Relaxed structures: I4/m Nb5Se4(110) on Pm-3m TbHg(111)

6 cells of Nb5Se4(110) on 6 of TbHg(111), with [001] along [10-1]; the film is strained by +2.8% and −4.7% in the plane and +0.8% along its normal. The learned potential PET-MAD placed the film on the substrate, for up to three pairs of terminations. DFT then relaxed up to 6 Å on each side of the interface, with the rest of the substrate held and the rest of the film rigid, and the same atoms of each slab alone.

The interface (36 Hg, 60 Nb, 48 Se and 36 Tb atoms), relaxed in r2SCAN+rVV10:
180
Lattice="-10.45 0 0 2.6125 -13.575 0 0 0 38.4" pbc="T T F"
Hg -7.84 -10.556 6.53
Hg -2.615 -10.556 6.53
Hg -5.227 -6.031 6.53
Hg -0.002 -6.031 6.53
Hg -7.84 -1.506 6.53
Hg -2.615 -1.506 6.53
Tb -5.224 -12.069 7.43
Tb 0.001 -12.069 7.43
Tb -7.837 -7.544 7.43
Tb -2.612 -7.544 7.43
Tb -5.224 -3.019 7.43
Tb 0.001 -3.019 7.43
Hg -5.228 -9.05 8.353
Hg -0.003 -9.05 8.353
Hg -7.84 -4.525 8.353
Hg -2.615 -4.525 8.353
Hg -5.228 0 8.353
Hg -0.003 0 8.353
Tb -7.841 -10.562 9.533
Tb -2.616 -10.562 9.533
Tb -5.228 -6.037 9.533
Tb -0.003 -6.037 9.533
Tb -7.841 -1.512 9.533
Tb -2.616 -1.512 9.533
Hg -5.228 -12.064 10.6
Hg -0.003 -12.064 10.6
Hg -7.841 -7.539 10.6
Hg -2.616 -7.539 10.6
Hg -5.228 -3.014 10.6
Hg -0.003 -3.014 10.6
Tb -5.225 -9.05 11.635
Tb 0 -9.05 11.635
Tb -7.838 -4.525 11.635
Tb -2.612 -4.525 11.635
Tb -5.225 0 11.635
Tb 0 0 11.635
Hg -7.837 -10.558 12.702
Hg -2.612 -10.558 12.702
Hg -5.225 -6.033 12.702
Hg 0 -6.033 12.702
Hg -7.838 -1.508 12.702
Hg -2.612 -1.508 12.702
Tb -5.191 -11.943 13.733
Tb -0.026 -11.934 13.712
Tb -0.013 -3.241 13.794
Tb -7.831 -7.322 13.884
Tb -5.201 -3.298 13.902
Tb -2.612 -7.194 14.05
Hg -5.245 -0.1 14.63
Hg -7.821 -13.522 14.669
Hg -5.245 -8.744 14.945
Hg 0.024 -8.731 14.997
Hg -7.855 -4.609 15.389
Tb -2.577 -1.471 15.616
Tb -7.842 -10.466 15.727
Tb -2.6 -10.356 15.665
Hg -2.599 -4.613 15.698
Tb -7.867 -1.483 15.683
Hg -5.37 -12.157 16.689
Hg 0.167 -12.186 16.68
Hg -0.019 -3.039 16.785
Hg -5.199 -2.682 16.937
Tb 0.076 -6.114 17.016
Tb -5.258 -5.962 16.954
Hg -7.794 -7.748 17.104
Hg -2.601 -7.779 17.464
Tb -2.563 -13.188 17.616
Tb -0.058 -0.206 17.801
Tb -5.274 -9.384 18.099
Tb 0.087 -9.563 18.223
Tb -7.852 -3.418 18.48
Tb -2.546 -2.837 18.599
Se -4.521 -11.701 19.733
Se 0.875 -5.236 19.746
Se -5.856 -5.083 19.701
Se -1.229 -11.704 19.814
Se -2.457 -5.212 19.848
Se -8.074 -11.841 19.864
Nb -7.659 -7.04 20.084
Nb -0.896 -7.181 20.188
Nb -4.202 -7.094 20.193
Nb -2.222 -0.129 20.25
Nb -8.754 -0.13 20.273
Nb -5.603 -0.168 20.426
Se -0.334 -2.006 20.593
Se -6.044 -8.923 20.814
Se 0.971 -8.911 20.814
Se -2.588 -8.991 20.886
Se -7.306 -2.155 20.912
Se -3.913 -2.109 20.905
Nb -7.639 -4.587 21.81
Nb -6.241 -11.309 21.894
Nb -2.891 -11.335 21.93
Nb 0.6 -11.318 21.884
Nb -4.192 -4.567 21.864
Nb -0.641 -4.482 21.855
Nb 2.317 -13.439 22.373
Nb -5.983 -6.684 22.394
Nb -2.483 -6.673 22.435
Nb 1 -6.656 22.361
Nb -4.672 -13.485 22.549
Nb -1.166 -13.46 22.509
Nb -9.177 -2.057 22.837
Nb -2.043 -2.027 22.837
Nb -7.785 -8.809 22.88
Nb -4.337 -8.82 22.906
Nb -0.785 -8.805 22.885
Nb -5.594 -2.066 22.941
Se -8.072 -11.186 23.911
Se -9.385 -4.409 23.921
Se -5.932 -4.421 23.926
Se -2.416 -4.391 23.918
Se -4.602 -11.162 24.012
Se -1.111 -11.16 23.977
Nb -6.395 -13.034 24.705
Nb -2.912 -13.034 24.705
Nb 0.572 -13.034 24.705
Nb -7.702 -6.246 24.705
Nb -4.218 -6.246 24.705
Nb -0.735 -6.246 24.705
Se -6.019 -8.262 24.836
Se -2.536 -8.262 24.836
Se 0.948 -8.262 24.836
Se -7.325 -1.475 24.836
Se -3.842 -1.475 24.836
Se -0.359 -1.475 24.836
Se -6.351 -11.911 27.068
Se -2.868 -11.911 27.068
Se 0.616 -11.911 27.068
Se -7.657 -5.123 27.068
Se -4.174 -5.123 27.068
Se -0.69 -5.123 27.068
Nb -5.976 -7.141 27.2
Nb -2.493 -7.141 27.2
Nb 0.991 -7.141 27.2
Nb -7.282 -0.353 27.2
Nb -3.799 -0.353 27.2
Nb -0.316 -0.353 27.2
Se -7.763 -9.006 27.867
Se -4.28 -9.006 27.867
Se -0.797 -9.006 27.867
Se -9.069 -2.219 27.867
Se -5.586 -2.219 27.867
Se -2.103 -2.219 27.867
Nb -8.069 -11.332 29.015
Nb -4.586 -11.332 29.015
Nb -1.103 -11.332 29.015
Nb -9.376 -4.544 29.015
Nb -5.892 -4.544 29.015
Nb -2.409 -4.544 29.015
Nb -6.404 -13.532 29.443
Nb -2.92 -13.532 29.443
Nb 0.563 -13.532 29.443
Nb -7.71 -6.744 29.443
Nb -4.227 -6.744 29.443
Nb -0.743 -6.744 29.443
Nb -6.049 -8.933 29.926
Nb -2.566 -8.933 29.926
Nb 0.917 -8.933 29.926
Nb -7.356 -2.146 29.926
Nb -3.872 -2.146 29.926
Nb -0.389 -2.146 29.926
Se -6.357 -11.228 31.11
Se -2.873 -11.228 31.11
Se 0.61 -11.228 31.11
Se -7.663 -4.44 31.11
Se -4.179 -4.44 31.11
Se -0.696 -4.44 31.11
Nb -4.655 -13.131 31.468
Nb -1.172 -13.131 31.468
Nb 2.312 -13.131 31.468
Nb -5.961 -6.343 31.468
Nb -2.478 -6.343 31.468
Nb 1.006 -6.343 31.468
Se -7.742 -8.291 31.924
Se -4.258 -8.291 31.924
Se -0.775 -8.291 31.924
Se -9.048 -1.503 31.924
Se -5.564 -1.503 31.924
Se -2.081 -1.503 31.924

The strained slab of I4/m Nb5Se4(110) alone (60 Nb and 48 Se atoms), relaxed in r2SCAN+rVV10:
108
Lattice="-10.45 0 0 2.6125 -13.575 0 0 0 25.6" pbc="T T F"
Se -8.123 -11.937 6.791
Se -4.64 -11.937 6.791
Se -1.156 -11.937 6.791
Se -9.429 -5.149 6.791
Se -5.946 -5.149 6.791
Se -2.462 -5.149 6.791
Nb -7.734 -7.08 7.257
Nb -4.251 -7.08 7.257
Nb -0.768 -7.08 7.257
Nb -9.041 -0.292 7.257
Nb -5.557 -0.292 7.257
Nb -2.074 -0.292 7.257
Se -6.031 -8.983 7.598
Se -2.548 -8.983 7.598
Se 0.936 -8.983 7.598
Se -7.337 -2.195 7.598
Se -3.854 -2.195 7.598
Se -0.371 -2.195 7.598
Nb -6.332 -11.262 8.804
Nb -2.848 -11.262 8.804
Nb 0.635 -11.262 8.804
Nb -7.638 -4.474 8.804
Nb -4.155 -4.474 8.804
Nb -0.671 -4.474 8.804
Nb -4.661 -13.409 9.29
Nb -1.178 -13.409 9.29
Nb 2.305 -13.409 9.29
Nb -5.968 -6.622 9.29
Nb -2.484 -6.622 9.29
Nb 0.999 -6.622 9.29
Nb -7.777 -8.792 9.709
Nb -4.294 -8.792 9.709
Nb -0.81 -8.792 9.709
Nb -9.083 -2.004 9.709
Nb -5.6 -2.004 9.709
Nb -2.117 -2.004 9.709
Se -8.083 -11.127 10.836
Se -4.6 -11.127 10.836
Se -1.116 -11.127 10.836
Se -9.389 -4.34 10.836
Se -5.906 -4.34 10.836
Se -2.423 -4.34 10.836
Nb -6.396 -13.004 11.552
Nb -2.913 -13.004 11.552
Nb 0.571 -13.004 11.552
Nb -7.702 -6.217 11.552
Nb -4.219 -6.217 11.552
Nb -0.735 -6.217 11.552
Se -6.02 -8.232 11.682
Se -2.537 -8.232 11.682
Se 0.947 -8.232 11.682
Se -7.326 -1.445 11.682
Se -3.843 -1.445 11.682
Se -0.359 -1.445 11.682
Se -6.352 -11.881 13.914
Se -2.868 -11.881 13.914
Se 0.615 -11.881 13.914
Se -7.658 -5.093 13.914
Se -4.174 -5.093 13.914
Se -0.691 -5.093 13.914
Nb -5.977 -7.111 14.046
Nb -2.493 -7.111 14.046
Nb 0.99 -7.111 14.046
Nb -7.283 -0.324 14.046
Nb -3.8 -0.324 14.046
Nb -0.316 -0.324 14.046
Se -7.764 -8.976 14.713
Se -4.281 -8.976 14.713
Se -0.797 -8.976 14.713
Se -9.07 -2.189 14.713
Se -5.587 -2.189 14.713
Se -2.103 -2.189 14.713
Nb -8.07 -11.302 15.861
Nb -4.587 -11.302 15.861
Nb -1.104 -11.302 15.861
Nb -9.377 -4.514 15.861
Nb -5.893 -4.514 15.861
Nb -2.41 -4.514 15.861
Nb -6.404 -13.502 16.289
Nb -2.921 -13.502 16.289
Nb 0.562 -13.502 16.289
Nb -7.711 -6.715 16.289
Nb -4.227 -6.715 16.289
Nb -0.744 -6.715 16.289
Nb -6.05 -8.904 16.772
Nb -2.567 -8.904 16.772
Nb 0.917 -8.904 16.772
Nb -7.356 -2.116 16.772
Nb -3.873 -2.116 16.772
Nb -0.39 -2.116 16.772
Se -6.357 -11.198 17.956
Se -2.874 -11.198 17.956
Se 0.609 -11.198 17.956
Se -7.664 -4.41 17.956
Se -4.18 -4.41 17.956
Se -0.697 -4.41 17.956
Nb -4.656 -13.101 18.314
Nb -1.172 -13.101 18.314
Nb 2.311 -13.101 18.314
Nb -5.962 -6.314 18.314
Nb -2.479 -6.314 18.314
Nb 1.005 -6.314 18.314
Se -7.742 -8.261 18.77
Se -4.259 -8.261 18.77
Se -0.776 -8.261 18.77
Se -9.049 -1.474 18.77
Se -5.565 -1.474 18.77
Se -2.082 -1.474 18.77

The interface (36 Hg, 60 Nb, 48 Se and 36 Tb atoms), relaxed in r2SCAN+rVV10:
180
Lattice="-10.45 0 0 2.6125 -13.575 0 0 0 38.4" pbc="T T F"
Tb -5.232 -9.057 6.536
Tb -0.007 -9.057 6.536
Tb -7.845 -4.532 6.536
Tb -2.62 -4.532 6.536
Tb -5.232 -0.007 6.536
Tb -0.007 -0.007 6.536
Hg -7.842 -10.564 7.22
Hg -2.617 -10.564 7.22
Hg -5.23 -6.039 7.22
Hg -0.005 -6.039 7.22
Hg -7.842 -1.514 7.22
Hg -2.617 -1.514 7.22
Tb -5.23 -12.077 8.516
Tb -0.005 -12.077 8.516
Tb -7.843 -7.552 8.516
Tb -2.618 -7.552 8.516
Tb -5.23 -3.027 8.516
Tb -0.005 -3.027 8.516
Hg -5.229 -9.052 9.593
Hg -0.004 -9.052 9.593
Hg -7.842 -4.527 9.593
Hg -2.617 -4.527 9.593
Hg -5.229 -0.002 9.593
Hg -0.004 -0.002 9.593
Tb -7.837 -10.562 10.721
Tb -2.612 -10.562 10.721
Tb -5.225 -6.037 10.721
Tb 0 -6.037 10.721
Tb -7.837 -1.512 10.721
Tb -2.612 -1.512 10.721
Hg -5.225 -12.067 11.762
Hg 0 -12.067 11.762
Hg -7.838 -7.542 11.762
Hg -2.612 -7.542 11.762
Hg -5.225 -3.017 11.762
Hg 0 -3.017 11.762
Tb -5.225 -9.05 12.828
Tb 0 -9.05 12.828
Tb -7.838 -4.525 12.828
Tb -2.612 -4.525 12.828
Tb -5.225 0 12.828
Tb 0 0 12.828
Hg 0.072 -6.075 13.912
Hg -7.967 -1.553 13.902
Hg -2.516 -1.534 13.886
Hg -2.613 -10.541 13.96
Hg -5.156 -5.923 13.955
Hg -7.946 -10.651 14.117
Tb -7.708 -7.664 14.82
Tb -0.061 -12.2 14.913
Tb -5.286 -12.066 14.918
Tb -2.506 -7.479 15.018
Tb 0.001 -3.142 14.988
Tb -5.268 -2.8 14.971
Hg -2.761 -4.165 15.832
Hg -0.088 -0.208 15.826
Hg 0.012 -9.237 15.956
Hg -4.884 -9.114 16.008
Hg -2.723 -13.503 16.084
Hg -7.738 -4.431 16.08
Tb 0.68 -6.5 17.285
Tb -5.431 -6.172 17.27
Tb -7.972 -1.414 17.26
Hg -7.455 -8.579 17.627
Hg -0.789 -12.07 17.732
Hg -2.31 -6.154 17.696
Tb -8.059 -11.571 17.825
Hg -4.733 -11.627 17.766
Hg -5.11 -3.142 17.902
Tb -2.378 -9.496 18.05
Hg 0.248 -3.576 17.951
Tb -2.161 -1.611 17.974
Se -0.231 -0.329 19.769
Se 0.974 -7.251 19.949
Se -5.904 -7.126 19.934
Se -7.243 -0.614 19.883
Se -3.905 -0.53 19.989
Se -2.518 -7.355 20.142
Nb -2.937 -12.096 20.22
Nb -7.728 -5.256 20.217
Nb -0.791 -5.271 20.234
Nb -3.991 -5.197 20.2
Nb -6.145 -12.085 20.308
Nb 0.48 -12.084 20.301
Se -8.027 -10.222 20.66
Se -2.334 -3.28 20.73
Se -4.53 -10.117 20.848
Se -1.108 -10.138 20.826
Se -5.863 -3.413 20.824
Se -9.347 -3.348 20.857
Nb -7.756 -7.808 21.93
Nb -9.046 -0.978 21.905
Nb -2.057 -0.973 21.905
Nb -4.312 -7.811 22.022
Nb -0.733 -7.802 22.025
Nb -5.634 -1.04 21.973
Nb -1.163 -12.428 22.448
Nb 2.349 -12.415 22.423
Nb -5.945 -5.654 22.411
Nb 1.038 -5.648 22.428
Nb -4.62 -12.406 22.504
Nb -2.447 -5.649 22.463
Nb -6.318 -10.255 22.879
Nb -2.807 -10.268 22.91
Nb 0.697 -10.269 22.884
Nb -7.589 -3.488 22.897
Nb -4.105 -3.49 22.87
Nb -0.653 -3.486 22.877
Se -6.02 -7.925 24.023
Se -2.512 -7.931 24.024
Se 1.003 -7.929 24.023
Se -7.332 -1.147 24.006
Se -3.8 -1.138 23.962
Se -0.338 -1.125 23.969
Nb -6.375 -12.843 24.715
Nb -2.892 -12.843 24.715
Nb 0.592 -12.843 24.715
Nb -7.681 -6.056 24.715
Nb -4.198 -6.056 24.715
Nb -0.715 -6.056 24.715
Se -8.057 -10.828 24.845
Se -4.574 -10.828 24.845
Se -1.091 -10.828 24.845
Se -9.364 -4.04 24.845
Se -5.88 -4.04 24.845
Se -2.397 -4.04 24.845
Se -7.726 -7.179 27.078
Se -4.242 -7.179 27.078
Se -0.759 -7.179 27.078
Se -9.032 -0.392 27.078
Se -5.548 -0.392 27.078
Se -2.065 -0.392 27.078
Nb -8.1 -11.949 27.209
Nb -4.617 -11.949 27.209
Nb -1.134 -11.949 27.209
Nb -9.407 -5.162 27.209
Nb -5.923 -5.162 27.209
Nb -2.44 -5.162 27.209
Se -6.313 -10.084 27.877
Se -2.83 -10.084 27.877
Se 0.654 -10.084 27.877
Se -7.619 -3.296 27.877
Se -4.136 -3.296 27.877
Se -0.653 -3.296 27.877
Nb -6.007 -7.758 29.024
Nb -2.524 -7.758 29.024
Nb 0.96 -7.758 29.024
Nb -7.313 -0.971 29.024
Nb -3.83 -0.971 29.024
Nb -0.346 -0.971 29.024
Nb -6.367 -12.345 29.452
Nb -2.883 -12.345 29.452
Nb 0.6 -12.345 29.452
Nb -7.673 -5.558 29.452
Nb -4.189 -5.558 29.452
Nb -0.706 -5.558 29.452
Nb -8.027 -10.156 29.935
Nb -4.544 -10.156 29.935
Nb -1.06 -10.156 29.935
Nb -9.333 -3.369 29.935
Nb -5.85 -3.369 29.935
Nb -2.366 -3.369 29.935
Se -7.72 -7.862 31.119
Se -4.236 -7.862 31.119
Se -0.753 -7.862 31.119
Se -9.026 -1.075 31.119
Se -5.543 -1.075 31.119
Se -2.059 -1.075 31.119
Nb -4.632 -12.746 31.477
Nb -1.149 -12.746 31.477
Nb 2.335 -12.746 31.477
Nb -5.938 -5.959 31.477
Nb -2.455 -5.959 31.477
Nb 1.028 -5.959 31.477
Se -6.335 -10.799 31.933
Se -2.851 -10.799 31.933
Se 0.632 -10.799 31.933
Se -7.641 -4.011 31.933
Se -4.158 -4.011 31.933
Se -0.674 -4.011 31.933
